Relaxed point defects in W4SeS7 (P63mc)

Each is one defect in a periodic cell, named by the atoms that it adds and removes. Nearby atoms may have rearranged, and its site needn't be the most stable one. Unless it was free, the lattice is the bulk crystal's, which may come from another functional.

W in place of one S atom (S41Se6W25, charge -1, atomic moments summing to 2.6 μB), loosely relaxed in r2SCAN+rVV10:
72
Lattice="9.5544 5.5162 0 0 11.0324 0 0 0 12.6156" pbc="T T T"
W 4.738 11.674 1.119
S 3.184 3.594 1.579
S 1.573 6.384 1.582
S 4.753 6.4 1.586
S 7.938 6.387 1.583
S 9.537 9.136 1.615
S 3.183 9.198 1.628
S 6.324 9.2 1.607
S 1.607 11.889 1.58
S 7.899 11.882 1.573
S 6.321 14.629 1.594
S 9.526 14.656 1.583
W 1.589 4.545 3.14
W 4.741 4.554 3.129
W 3.158 7.297 3.148
W 6.349 7.307 3.146
W 9.536 7.283 3.145
W 3.193 12.788 3.124
W 6.305 12.775 3.108
W 9.522 12.815 3.133
W 7.942 15.576 3.135
W 1.546 10.068 3.151
W 4.762 10.054 3.204
W 7.936 10.067 3.154
S 3.176 3.619 4.685
S 1.566 6.38 4.689
S 4.755 6.382 4.697
S 7.941 6.372 4.692
S 6.383 9.123 4.733
S 1.578 11.898 4.698
S 4.755 11.898 4.704
S 7.927 11.904 4.687
S 9.514 14.647 4.694
Se 6.335 14.649 4.841
Se 3.123 9.126 4.898
Se 9.549 9.137 4.858
S 0.027 1.887 7.911
S 3.207 1.895 7.937
S 1.62 4.655 7.908
S 4.802 4.66 7.909
S 7.987 4.654 7.906
S 0.027 7.409 7.936
S 3.213 7.423 7.926
S 6.392 7.423 7.95
S 1.628 10.164 7.923
S 4.802 10.168 7.934
S 7.979 10.162 7.916
S 6.397 12.924 7.909
W 1.608 0.965 9.481
W 0.029 3.729 9.468
W 3.213 3.749 9.472
W 6.395 3.734 9.467
W 1.63 6.486 9.475
W 4.792 6.489 9.483
W 7.998 6.484 9.474
W 0.024 9.262 9.475
W 3.214 9.257 9.5
W 6.393 9.269 9.498
W 4.814 12.01 9.469
W 7.978 11.998 9.474
S 0.022 1.894 11.029
S 1.616 4.653 11.026
S 4.806 4.65 11.028
S 7.983 4.652 11.025
S 3.207 7.406 11.04
S 1.609 10.169 11.039
S 8.001 10.169 11.032
S 6.396 12.93 11.028
S 4.805 10.218 11.082
Se 3.212 1.898 11.202
Se 0.025 7.409 11.193
Se 6.398 7.405 11.203

W in place of one S atom (S41Se6W25, charge -3, atomic moments summing to 0.9 μB), loosely relaxed in r2SCAN+rVV10:
72
Lattice="9.5544 5.5162 0 0 11.0324 0 0 0 12.6156" pbc="T T T"
W 4.897 11.889 0.369
S 6.397 9.205 1.441
S 7.962 11.917 1.441
S 0.022 3.662 1.512
S 3.196 3.708 1.456
S 6.346 3.704 1.467
S 1.59 6.432 1.493
S 7.962 6.437 1.493
S 4.768 6.465 1.48
S 3.148 9.196 1.468
S 1.57 11.923 1.454
S 9.522 14.699 1.479
W 4.782 10.161 2.897
W 3.229 12.842 2.895
W 6.33 12.839 2.899
W 4.761 4.621 3.021
W 7.963 4.6 3.047
W 3.181 7.349 3.048
W 6.363 7.363 3.041
W 1.562 10.111 3.02
W 7.96 10.111 3.02
W 9.542 12.869 3.04
W 0.002 1.822 3.051
W 1.605 4.599 3.052
S 4.779 11.949 4.439
S 3.203 3.62 4.54
S 6.336 9.231 4.542
S 1.649 11.96 4.54
S 7.912 11.958 4.543
S 1.586 6.439 4.601
S 4.776 6.437 4.6
S 7.954 6.437 4.601
S 9.551 14.707 4.599
Se 3.212 9.233 4.712
Se 6.347 14.664 4.713
Se 9.549 9.195 4.767
S 0.024 1.833 7.991
S 1.612 4.582 7.99
S 4.785 4.607 7.997
S 3.189 7.393 8.013
S 6.364 7.396 8.039
S 1.589 10.104 7.997
S 7.953 10.119 8.033
S 9.518 12.859 8.039
S 7.933 15.61 8.014
S 4.776 10.184 8.117
S 3.255 12.832 8.128
S 6.31 12.84 8.116
W 1.602 6.42 9.543
W 7.981 6.439 9.544
W 0.022 3.668 9.56
W 3.224 3.705 9.567
W 6.312 3.685 9.59
W 4.772 6.436 9.564
W 0 9.201 9.565
W 3.152 9.243 9.589
W 6.381 9.233 9.619
W 1.591 11.906 9.568
W 7.936 11.925 9.618
W 4.789 11.947 9.774
S 0.007 1.83 11.109
S 1.606 4.598 11.109
S 7.958 4.606 11.102
S 3.176 7.357 11.102
S 4.761 4.621 11.151
S 1.566 10.117 11.152
S 8.001 10.092 11.153
Se 6.385 7.339 11.279
Se 0.024 7.353 11.278
S 4.782 10.082 11.344
S 6.405 12.887 11.337
Se 3.129 1.872 11.572

W in place of one Se atom (S42Se5W25, charge +2), relaxed in r2SCAN+rVV10:
72
Lattice="9.5544 5.5162 0 0 11.0324 0 0 0 12.6156" pbc="T T T"
S 9.547 9.206 1.575
S 1.612 0.942 1.66
S 3.19 3.658 1.653
S 6.367 3.694 1.701
S 4.738 6.428 1.662
S 1.565 6.474 1.651
S 7.929 6.459 1.657
S 3.178 9.202 1.702
S 6.356 9.175 1.654
S 4.809 11.942 1.66
S 7.979 11.986 1.655
S 9.55 14.765 1.662
W 1.545 4.587 3.196
W 4.742 4.607 3.228
W 7.968 4.636 3.229
W 3.162 7.343 3.227
W 6.335 7.352 3.211
W 9.546 7.424 3.213
W 4.799 10.12 3.227
W 8.001 10.1 3.205
W 1.575 10.152 3.23
W 3.215 12.861 3.207
W 6.382 12.862 3.228
W 9.546 12.919 3.209
S 1.601 0.981 4.781
S 3.143 3.654 4.775
S 1.54 6.43 4.78
S 4.753 6.437 4.781
S 7.949 6.494 4.784
S 6.401 9.178 4.782
S 4.798 11.948 4.781
S 8.001 11.947 4.784
S 9.549 14.745 4.782
Se 6.365 3.691 4.942
Se 3.179 9.204 4.942
W 0.015 3.709 4.984
S 0.003 1.85 7.844
S 1.577 4.58 7.841
S 7.985 10.095 7.841
S 4.782 4.59 7.865
S 3.188 7.35 7.866
S 6.365 7.344 7.889
S 0.003 7.359 7.888
S 1.597 10.106 7.867
S 4.78 10.108 7.866
S 3.197 12.858 7.887
S 6.372 12.865 7.865
S 7.965 15.623 7.867
W 0.004 3.67 9.428
W 3.186 3.678 9.414
W 1.603 6.422 9.414
W 4.766 6.42 9.425
W 7.975 6.425 9.416
W 0.004 9.204 9.426
W 3.191 9.187 9.424
W 6.376 9.196 9.415
W 1.589 11.943 9.416
W 4.797 11.936 9.426
W 7.959 11.938 9.414
W 6.375 14.702 9.424
S 0.002 1.831 10.972
S 1.597 4.591 10.97
S 4.776 4.585 10.976
S 7.963 4.597 10.98
S 3.181 7.347 10.977
S 1.599 10.112 10.978
S 4.785 10.103 10.979
S 7.964 10.107 10.972
S 6.379 12.863 10.979
Se 0.003 7.348 11.139
Se 6.373 7.349 11.14
Se 3.188 12.865 11.139

W in place of one Se atom (S42Se5W25, charge -2), loosely relaxed in r2SCAN+rVV10:
72
Lattice="9.5544 5.5162 0 0 11.0324 0 0 0 12.6156" pbc="T T T"
S 6.275 9.145 1.582
S 9.524 9.211 1.64
S 7.957 12.056 1.582
S 1.546 0.984 1.729
S 3.104 3.683 1.73
S 6.32 3.678 1.723
S 1.577 6.435 1.681
S 4.711 6.417 1.661
S 7.952 6.449 1.681
S 3.159 9.234 1.724
S 4.734 11.976 1.681
S 9.536 14.773 1.661
W 7.886 10.156 3.047
W 7.945 4.616 3.236
W 6.33 7.325 3.205
W 0.006 7.402 3.205
W 3.16 7.357 3.237
W 4.818 10.153 3.223
W 6.355 12.814 3.223
W 3.152 1.856 3.282
W 1.463 4.626 3.281
W 4.705 4.614 3.255
W 9.464 7.451 3.28
W 1.54 10.166 3.255
S 1.521 0.993 4.818
S 3.085 3.701 4.819
S 1.535 6.441 4.804
S 4.742 6.446 4.795
S 7.928 6.481 4.803
S 6.514 9.123 4.793
S 4.785 11.946 4.822
S 8.095 11.861 4.794
S 9.526 14.733 4.794
Se 3.196 9.228 4.937
Se 6.346 14.682 4.937
W 8.803 9.628 5.322
S 8.08 10.048 7.729
S 0.045 1.818 7.785
S 1.635 4.572 7.786
S 4.833 4.572 7.812
S 0.047 7.329 7.81
S 3.236 7.326 7.813
S 6.418 7.331 7.81
S 1.643 10.08 7.812
S 4.827 10.081 7.802
S 6.424 12.848 7.801
S 8.014 15.602 7.813
S 3.237 12.843 7.858
W 0.072 3.638 9.37
W 3.24 3.684 9.377
W 1.634 6.401 9.362
W 4.834 6.402 9.374
W 8.014 6.42 9.362
W 0.059 9.164 9.375
W 3.238 9.165 9.371
W 6.419 9.164 9.354
W 1.616 11.905 9.377
W 4.861 11.905 9.374
W 8.014 11.927 9.353
W 6.423 14.682 9.372
S 0.044 1.809 10.931
S 1.643 4.576 10.931
S 4.836 4.571 10.934
S 3.236 7.326 10.929
S 1.646 10.078 10.934
S 4.836 10.075 10.93
S 8.019 10.082 10.896
S 6.434 12.842 10.93
S 8.015 15.603 10.929
Se 0.04 7.322 11.105
Se 6.419 7.339 11.105
Se 3.237 12.842 11.085

W in place of one Se atom (S42Se5W25, charge -4), relaxed in r2SCAN+rVV10:
72
Lattice="9.5544 5.5162 0 0 11.0324 0 0 0 12.6156" pbc="T T T"
S 6.365 3.682 1.737
S 4.77 6.438 1.712
S 3.18 9.196 1.737
S 4.775 11.954 1.707
S 9.55 14.717 1.711
S 1.553 0.968 1.769
S 3.124 3.688 1.769
S 1.559 6.387 1.771
S 7.988 6.491 1.771
S 6.425 9.202 1.768
S 7.982 11.901 1.768
S 9.552 9.197 1.869
W 4.749 4.602 3.271
W 7.969 4.623 3.27
W 3.167 7.337 3.271
W 6.345 7.353 3.299
W 1.575 10.136 3.27
W 4.797 10.117 3.266
W 3.194 12.866 3.294
W 6.376 12.853 3.266
W 9.544 12.894 3.298
W 1.541 4.573 3.42
W 9.551 7.413 3.419
W 8.004 10.09 3.414
S 4.74 6.422 4.835
S 4.803 11.938 4.829
S 9.549 14.75 4.833
S 1.618 0.938 4.869
S 3.183 3.647 4.87
S 1.554 6.452 4.872
S 7.931 6.463 4.871
S 6.372 9.169 4.869
S 7.985 11.965 4.868
Se 6.368 3.678 4.972
Se 3.184 9.198 4.972
W 9.55 9.198 6.061
S 0.015 1.809 7.488
S 1.626 4.606 7.492
S 7.93 10.138 7.478
S 4.782 4.591 7.804
S 7.959 4.609 7.808
S 6.348 7.344 7.779
S 0.002 7.388 7.779
S 3.177 7.358 7.808
S 1.605 10.118 7.804
S 4.781 10.103 7.806
S 3.222 12.854 7.776
S 6.384 12.881 7.805
W 0 3.681 9.104
W 1.62 0.96 9.324
W 3.165 3.64 9.324
W 1.549 6.432 9.327
W 7.947 6.481 9.327
W 6.394 9.159 9.328
W 8.008 11.956 9.329
W 6.373 3.679 9.372
W 4.762 6.426 9.352
W 0.006 9.22 9.352
W 3.189 9.198 9.372
W 4.809 11.939 9.353
S 0.004 1.931 10.783
S 1.517 4.553 10.783
S 8.042 10.071 10.783
S 4.746 4.587 10.901
S 7.97 4.638 10.899
S 3.157 7.334 10.898
S 4.813 10.103 10.905
S 1.589 10.152 10.902
S 6.4 12.853 10.906
Se 0.003 7.363 11.074
Se 6.369 7.356 11.074
Se 3.197 12.869 11.068

W in place of one Se atom (S42Se5W25, charge +1, atomic moments summing to 0.9 μB), loosely relaxed in r2SCAN+rVV10:
72
Lattice="9.5544 5.5162 0 0 11.0324 0 0 0 12.6156" pbc="T T T"
S 3.255 3.647 1.595
S 0.022 3.696 1.587
S 1.591 6.523 1.594
S 1.592 0.939 1.672
S 6.384 3.712 1.715
S 4.802 6.457 1.676
S 7.999 6.491 1.702
S 0.004 9.246 1.664
S 3.213 9.2 1.715
S 6.432 9.208 1.7
S 4.817 11.939 1.662
S 7.976 11.954 1.67
W 1.615 4.618 3.052
W 4.744 4.632 3.229
W 7.997 4.648 3.244
W 3.19 7.323 3.226
W 1.588 10.141 3.236
W 4.834 10.127 3.242
W 8.093 10.117 3.248
W 3.198 12.853 3.198
W 6.388 12.865 3.231
W 9.535 12.904 3.203
W 0.06 1.962 3.252
W 6.397 7.378 3.252
S 1.61 0.976 4.792
S 3.069 3.638 4.777
S 1.496 6.364 4.777
S 4.78 6.445 4.794
S 8.019 6.516 4.796
S 0.01 9.216 4.784
S 6.467 9.212 4.795
S 8.009 11.947 4.794
S 4.797 11.959 4.778
Se 6.367 3.703 4.936
Se 3.203 9.187 4.936
W 0.585 4.015 5.251
S 1.504 4.546 7.801
S 4.746 4.577 7.848
S 3.151 7.337 7.849
S 9.521 7.348 7.839
S 7.941 10.088 7.839
S 7.928 4.581 7.86
S 6.333 7.335 7.881
S 1.559 10.093 7.857
S 4.746 10.094 7.861
S 3.161 12.837 7.874
S 6.336 12.852 7.858
S 9.512 12.865 7.874
W 1.551 0.897 9.409
W 3.146 3.661 9.389
W 1.56 6.408 9.389
W 4.728 6.407 9.41
W 7.938 6.413 9.413
W 3.153 9.172 9.413
W 6.338 9.184 9.413
W 9.509 9.166 9.422
W 4.76 11.923 9.419
W 7.922 11.926 9.411
W 6.337 14.69 9.413
W 9.52 14.706 9.417
S 1.559 4.577 10.945
S 4.732 4.572 10.96
S 7.924 4.581 10.974
S 3.139 7.328 10.96
S 9.52 7.331 10.972
S 1.562 10.096 10.972
S 4.744 10.09 10.975
S 7.924 10.095 10.972
S 6.339 12.853 10.974
Se 3.151 1.825 11.13
Se 6.332 7.334 11.137
Se 9.526 12.848 11.129

W in place of one Se atom (S42Se5W25, charge -1, atomic moments summing to 0.8 μB), relaxed in r2SCAN+rVV10:
72
Lattice="9.5544 5.5162 0 0 11.0324 0 0 0 12.6156" pbc="T T T"
S 1.573 6.437 1.647
S 4.716 6.416 1.633
S 7.949 6.451 1.647
S 6.284 9.157 1.566
S 9.518 9.215 1.598
S 4.738 11.974 1.647
S 7.95 12.043 1.566
S 9.539 14.77 1.634
S 1.544 0.982 1.692
S 3.106 3.685 1.692
S 6.326 3.681 1.691
S 3.159 9.227 1.691
W 7.907 10.144 3.037
W 3.156 1.854 3.243
W 1.455 4.62 3.24
W 4.707 4.61 3.221
W 7.95 4.621 3.205
W 6.335 7.325 3.173
W 0.008 7.397 3.173
W 3.157 7.35 3.206
W 9.464 7.461 3.24
W 1.545 10.166 3.221
W 4.806 10.157 3.194
W 6.346 12.822 3.194
S 1.521 0.999 4.777
S 3.08 3.697 4.777
S 1.531 6.433 4.769
S 4.744 6.441 4.758
S 7.932 6.488 4.768
S 6.507 9.129 4.758
S 4.78 11.949 4.788
S 8.088 11.864 4.759
S 9.531 14.734 4.757
Se 3.19 9.224 4.905
Se 6.346 14.689 4.905
W 8.829 9.612 5.3
S 0.05 1.817 7.827
S 1.638 4.568 7.827
S 4.827 4.571 7.848
S 3.235 7.328 7.846
S 1.641 10.086 7.848
S 4.826 10.087 7.836
S 8.073 10.051 7.767
S 6.419 12.845 7.836
S 8.012 15.603 7.847
S 0.055 7.335 7.856
S 6.417 7.32 7.856
S 3.234 12.845 7.877
W 0.07 3.639 9.404
W 3.236 3.668 9.409
W 1.647 6.4 9.398
W 4.822 6.402 9.407
W 8.022 6.409 9.398
W 0.053 9.175 9.408
W 3.239 9.168 9.403
W 6.425 9.172 9.378
W 1.628 11.916 9.408
W 4.846 11.914 9.402
W 8.011 11.918 9.378
W 6.421 14.679 9.403
S 8.016 10.083 10.928
S 0.048 1.808 10.965
S 1.645 4.574 10.965
S 4.832 4.568 10.965
S 3.233 7.329 10.962
S 1.646 10.084 10.965
S 4.839 10.081 10.953
S 6.43 12.837 10.953
S 8.01 15.604 10.962
Se 0.043 7.322 11.124
Se 6.421 7.337 11.123
Se 3.238 12.843 11.128

W in place of one Se atom (S42Se5W25, charge -3, atomic moments summing to 0.9 μB), relaxed in r2SCAN+rVV10:
72
Lattice="9.5544 5.5162 0 0 11.0324 0 0 0 12.6156" pbc="T T T"
S 4.763 6.44 1.723
S 4.767 11.957 1.722
S 9.543 14.719 1.722
S 1.545 0.97 1.776
S 3.119 3.69 1.774
S 6.355 3.685 1.751
S 1.556 6.398 1.772
S 7.977 6.487 1.773
S 3.171 9.202 1.751
S 6.419 9.206 1.78
S 7.975 11.901 1.78
S 9.544 9.2 1.864
W 3.181 1.84 3.304
W 4.737 4.607 3.284
W 7.962 4.624 3.281
W 3.16 7.34 3.282
W 6.343 7.353 3.307
W 1.563 10.141 3.284
W 4.792 10.121 3.28
W 6.369 12.853 3.28
W 9.541 12.893 3.306
W 1.533 4.585 3.412
W 9.532 7.415 3.415
W 8.005 10.085 3.425
S 4.736 6.428 4.842
S 4.79 11.943 4.837
S 9.54 14.748 4.841
S 1.598 0.95 4.875
S 3.16 3.654 4.877
S 1.549 6.453 4.879
S 7.923 6.462 4.879
S 6.367 9.17 4.878
S 7.98 11.963 4.877
Se 6.358 3.681 4.981
Se 3.176 9.202 4.981
W 0.04 3.671 6.013
S 1.647 4.634 7.547
S 9.553 7.311 7.536
S 7.965 10.115 7.493
S 4.798 4.597 7.788
S 6.354 7.34 7.776
S 0.011 7.385 7.775
S 3.195 7.364 7.798
S 1.607 10.106 7.787
S 4.789 10.102 7.79
S 3.226 12.854 7.771
S 6.39 12.876 7.788
S 7.965 15.628 7.798
W 0.015 3.677 9.118
W 1.603 0.947 9.295
W 3.174 3.663 9.296
W 1.572 6.434 9.316
W 4.769 6.424 9.347
W 7.955 6.464 9.319
W 0.011 9.215 9.345
W 6.4 9.163 9.315
W 4.816 11.936 9.338
W 8.007 11.947 9.31
W 3.196 9.2 9.358
W 6.378 14.705 9.358
S 0.008 1.919 10.785
S 1.534 4.559 10.787
S 8.045 10.07 10.779
S 4.75 4.582 10.89
S 7.972 4.627 10.893
S 3.167 7.34 10.893
S 4.819 10.103 10.892
S 1.594 10.154 10.889
S 6.405 12.848 10.891
Se 3.191 12.873 11.039
Se 0.006 7.353 11.061
Se 6.378 7.357 11.066

One S vacancy (S97Se14W56, charge -2), loosely relaxed in r2SCAN+rVV10:
167
Lattice="-6.3696 0 12.6156 -9.5544 -5.5162 -12.6156 -3.1848 -16.5486 0" pbc="T T T"
S -12.754 -18.383 -11.005
S -11.145 -15.618 -11.024
S -11.145 -10.105 -11.009
S -9.554 -7.347 -11.021
W -12.741 -20.237 -9.481
W -11.136 -17.462 -9.482
W -12.732 -14.709 -9.461
W -9.548 -14.718 -9.461
W -11.152 -11.937 -9.452
W -9.551 -9.176 -9.455
W -11.137 -6.431 -9.457
W -7.965 -6.386 -9.489
S -9.546 -18.46 -7.951
S -7.882 -4.556 -7.961
S -14.322 -21.145 -7.905
S -11.138 -15.64 -7.91
S -12.732 -12.874 -7.902
S -11.142 -10.103 -7.898
S -7.951 -10.074 -7.894
S -9.528 -7.329 -7.915
Se -12.733 -18.392 -7.761
Se -9.548 -12.867 -7.741
S -15.923 -20.227 -4.699
S -12.736 -20.227 -4.724
S -14.33 -17.467 -4.722
S -11.144 -17.469 -4.721
S -7.962 -17.471 -4.72
S -12.739 -14.71 -4.693
S -9.555 -14.712 -4.718
S -6.371 -14.711 -4.694
S -14.331 -11.952 -4.716
S -11.148 -11.953 -4.717
S -7.962 -11.951 -4.719
S -12.74 -9.195 -4.719
S -9.554 -9.193 -4.696
S -6.368 -9.19 -4.721
S -11.145 -6.435 -4.722
S -7.959 -6.435 -4.724
S -4.774 -6.431 -4.715
S -6.365 -3.68 -4.695
W -15.924 -18.375 -3.162
W -12.738 -18.389 -3.165
W -9.554 -18.377 -3.159
W -14.342 -15.636 -3.158
W -11.136 -15.638 -3.158
W -7.974 -15.639 -3.159
W -12.739 -12.86 -3.155
W -9.555 -12.873 -3.16
W -6.37 -12.859 -3.159
W -14.32 -10.119 -3.156
W -11.158 -10.12 -3.159
W -7.95 -10.119 -3.16
W -4.789 -10.12 -3.159
W -12.738 -7.355 -3.163
W -6.368 -7.354 -3.161
W -9.552 -7.341 -3.161
W -11.134 -4.603 -3.162
W -7.971 -4.605 -3.16
W -4.766 -4.604 -3.15
W -3.186 -1.841 -3.158
S -14.33 -17.471 -1.606
S -11.149 -17.471 -1.604
S -7.963 -17.47 -1.601
S -15.923 -14.711 -1.603
S -9.555 -14.71 -1.603
S -14.331 -11.952 -1.6
S -11.145 -11.951 -1.602
S -7.963 -11.951 -1.604
S -4.776 -11.953 -1.604
S -12.737 -9.19 -1.603
S -6.37 -9.192 -1.604
S -14.329 -6.435 -1.606
S -11.147 -6.435 -1.606
S -7.961 -6.436 -1.605
S -4.778 -6.438 -1.598
S -9.554 -3.677 -1.606
S -3.183 -3.676 -1.597
S -1.593 -0.919 -1.603
Se -15.924 -20.226 -1.445
Se -12.738 -14.711 -1.438
Se -6.37 -14.711 -1.441
Se -9.553 -9.193 -1.44
Se -3.185 -9.195 -1.44
Se -6.372 -3.677 -1.436
S -17.554 -21.137 1.541
S -15.95 -18.35 1.532
S -11.175 -4.59 1.483
S -12.753 -18.454 1.634
S -9.577 -18.4 1.615
S -14.332 -15.628 1.592
S -11.167 -15.649 1.609
S -7.982 -15.638 1.613
S -4.795 -15.632 1.597
S -15.915 -12.856 1.63
S -12.741 -12.861 1.611
S -9.568 -12.877 1.638
S -6.382 -12.878 1.605
S -14.321 -10.088 1.605
S -11.148 -10.099 1.61
S -7.963 -10.119 1.602
S -4.771 -10.117 1.596
S -9.54 -7.367 1.562
S -6.342 -7.371 1.605
S -3.172 -7.352 1.599
S -12.697 -7.318 1.626
S -7.967 -4.603 1.577
S -4.783 -4.598 1.604
S -3.199 -1.84 1.632
W -15.923 -20.203 3.007
W -14.38 -17.483 3.124
W -7.951 -6.451 3.129
W -11.002 -6.323 3.101
W -9.62 -3.865 3.123
W -11.165 -17.488 3.161
W -7.989 -17.472 3.17
W -12.75 -14.71 3.162
W -9.576 -14.736 3.172
W -6.379 -14.717 3.163
W -14.317 -11.922 3.168
W -11.161 -11.935 3.17
W -7.957 -11.949 3.166
W -4.794 -11.946 3.154
W -12.728 -9.174 3.156
W -9.548 -9.179 3.156
W -6.362 -9.212 3.155
W -4.758 -6.433 3.157
W -6.387 -3.694 3.161
W -3.19 -3.69 3.165
S -14.339 -15.66 4.7
S -11.179 -15.656 4.724
S -7.975 -15.637 4.721
S -12.745 -12.866 4.719
S -6.372 -12.875 4.714
S -11.146 -10.083 4.716
S -7.962 -10.105 4.713
S -4.77 -10.116 4.709
S -9.534 -7.296 4.711
S -8.017 -4.651 4.711
S -4.79 -4.606 4.716
S -6.402 -1.859 4.719
Se -12.819 -18.523 4.829
Se -12.65 -7.226 4.821
Se -9.565 -12.873 4.88
Se -6.363 -7.361 4.864
Se -3.189 -1.839 4.878
S -11.149 -17.472 7.897
S -9.557 -14.711 7.894
S -11.149 -11.95 7.895
S -7.962 -11.95 7.895
S -9.554 -9.191 7.923
S -6.369 -9.193 7.898
S -7.962 -6.435 7.9
S -9.556 -3.682 7.902
S -6.371 -3.68 7.925
S -4.778 -0.921 7.895
W -11.137 -15.637 9.456
W -7.974 -15.636 9.453
W -9.556 -12.872 9.451
W -7.951 -10.12 9.457
W -6.37 -7.356 9.458
W -9.552 -7.34 9.461
W -7.973 -4.606 9.463
W -6.37 -1.827 9.458
S -9.555 -14.709 11.009
S -7.964 -11.954 11.009
S -7.959 -6.438 11.018
Se -6.368 -3.676 11.178

One W vacancy (S98Se14W55, charge -4), loosely relaxed in r2SCAN+rVV10:
167
Lattice="-6.3696 0 12.6156 -9.5544 -5.5162 -12.6156 -3.1848 -16.5486 0" pbc="T T T"
S -11.188 -15.653 -11.02
S -11.139 -10.078 -11.04
S -9.542 -7.333 -11.04
S -12.694 -18.412 -10.935
W -12.666 -20.244 -9.48
W -11.095 -17.514 -9.479
W -9.577 -14.728 -9.483
W -12.765 -14.636 -9.495
W -11.158 -11.906 -9.484
W -9.544 -9.172 -9.483
W -11.129 -6.4 -9.484
W -7.937 -6.443 -9.479
S -14.333 -21.088 -7.959
S -11.195 -15.646 -7.957
S -9.517 -18.414 -7.918
S -12.735 -12.815 -7.927
S -11.138 -10.08 -7.929
S -7.959 -10.111 -7.929
S -9.546 -7.333 -7.929
S -7.916 -4.62 -7.918
Se -12.68 -18.419 -7.777
Se -9.571 -12.875 -7.771
S -15.922 -20.225 -4.711
S -12.738 -20.224 -4.742
S -14.329 -17.47 -4.742
S -11.145 -17.469 -4.743
S -7.959 -17.466 -4.73
S -12.736 -14.712 -4.713
S -9.551 -14.711 -4.731
S -6.365 -14.707 -4.701
S -14.327 -11.954 -4.734
S -11.142 -11.953 -4.729
S -7.955 -11.953 -4.727
S -12.734 -9.194 -4.73
S -9.548 -9.195 -4.702
S -6.364 -9.197 -4.725
S -11.142 -6.433 -4.731
S -7.958 -6.438 -4.73
S -4.773 -6.439 -4.727
S -6.368 -3.677 -4.709
W -15.922 -18.374 -3.174
W -12.735 -18.388 -3.181
W -9.555 -18.372 -3.173
W -14.34 -15.638 -3.177
W -11.133 -15.639 -3.171
W -7.967 -15.634 -3.166
W -12.735 -12.862 -3.171
W -9.548 -12.872 -3.169
W -6.366 -12.859 -3.159
W -14.316 -10.123 -3.17
W -11.153 -10.122 -3.168
W -7.945 -10.122 -3.164
W -4.784 -10.12 -3.16
W -12.736 -7.355 -3.172
W -6.366 -7.359 -3.168
W -9.552 -7.343 -3.168
W -11.133 -4.6 -3.17
W -7.975 -4.602 -3.174
W -4.764 -4.606 -3.168
W -3.181 -1.839 -3.171
S -14.328 -17.469 -1.62
S -11.147 -17.47 -1.616
S -7.959 -17.469 -1.614
S -15.921 -14.714 -1.615
S -9.552 -14.71 -1.612
S -14.329 -11.956 -1.616
S -11.143 -11.954 -1.613
S -7.958 -11.954 -1.603
S -4.771 -11.953 -1.602
S -12.735 -9.193 -1.614
S -6.364 -9.194 -1.603
S -14.327 -6.434 -1.613
S -11.145 -6.434 -1.614
S -7.959 -6.434 -1.615
S -4.773 -6.439 -1.61
S -9.552 -3.673 -1.616
S -3.182 -3.678 -1.614
S -1.591 -0.917 -1.611
Se -12.738 -14.713 -1.453
Se -6.369 -3.677 -1.454
Se -15.922 -20.223 -1.447
Se -6.367 -14.707 -1.434
Se -9.549 -9.195 -1.446
Se -3.182 -9.197 -1.435
S -17.466 -21.173 1.575
S -15.881 -18.417 1.575
S -12.733 -18.4 1.595
S -9.567 -18.385 1.568
S -8.014 -15.657 1.56
S -14.357 -15.643 1.575
S -11.183 -15.644 1.569
S -4.769 -15.576 1.594
S -15.94 -12.871 1.602
S -12.767 -12.882 1.575
S -9.604 -12.895 1.594
S -6.451 -12.924 1.578
S -14.327 -10.11 1.578
S -11.132 -10.129 1.577
S -7.911 -10.14 1.59
S -4.765 -10.022 1.586
S -12.71 -7.373 1.602
S -9.528 -7.372 1.576
S -6.364 -7.305 1.595
S -3.178 -7.288 1.563
S -11.114 -4.62 1.574
S -7.953 -4.588 1.57
S -4.77 -4.556 1.569
S -3.178 -1.809 1.598
W -15.881 -20.252 3.139
W -14.323 -17.482 3.136
W -11.146 -17.468 3.135
W -7.995 -17.466 3.131
W -12.767 -14.721 3.132
W -9.596 -14.745 3.13
W -6.442 -14.716 3.117
W -11.186 -11.966 3.134
W -7.977 -12.006 3.119
W -14.335 -11.946 3.135
W -12.723 -9.219 3.136
W -9.527 -9.212 3.128
W -6.325 -9.155 3.122
W -11.106 -6.447 3.137
W -7.962 -6.407 3.136
W -4.759 -6.378 3.131
W -9.538 -3.695 3.136
W -6.369 -3.661 3.132
W -3.179 -3.656 3.134
S -6.413 -12.916 4.626
S -4.756 -10.049 4.635
S -14.357 -15.639 4.688
S -11.179 -15.639 4.692
S -8.005 -15.648 4.689
S -12.764 -12.884 4.689
S -11.127 -10.129 4.685
S -7.907 -10.145 4.655
S -9.526 -7.377 4.688
S -11.114 -4.619 4.697
S -7.949 -4.589 4.696
S -4.77 -4.559 4.692
S -6.378 -1.836 4.694
Se -9.587 -12.892 4.845
Se -6.358 -7.32 4.846
Se -3.175 -1.806 4.846
Se -12.733 -18.397 4.856
Se -12.713 -7.372 4.85
S -11.143 -17.465 7.889
S -9.551 -14.708 7.886
S -11.143 -11.951 7.892
S -7.959 -11.954 7.879
S -9.552 -9.198 7.911
S -6.366 -9.198 7.877
S -7.96 -6.439 7.886
S -9.551 -3.679 7.887
S -6.366 -3.678 7.913
S -4.774 -0.917 7.887
W -7.97 -15.633 9.448
W -9.549 -12.87 9.448
W -7.948 -10.122 9.446
W -6.366 -7.361 9.441
W -7.97 -4.607 9.448
W -6.367 -1.826 9.449
W -11.132 -15.632 9.451
W -9.551 -7.349 9.45
S -9.55 -14.706 11.01
S -7.958 -11.953 11.007
S -7.956 -6.441 11.002
Se -6.365 -3.678 11.165
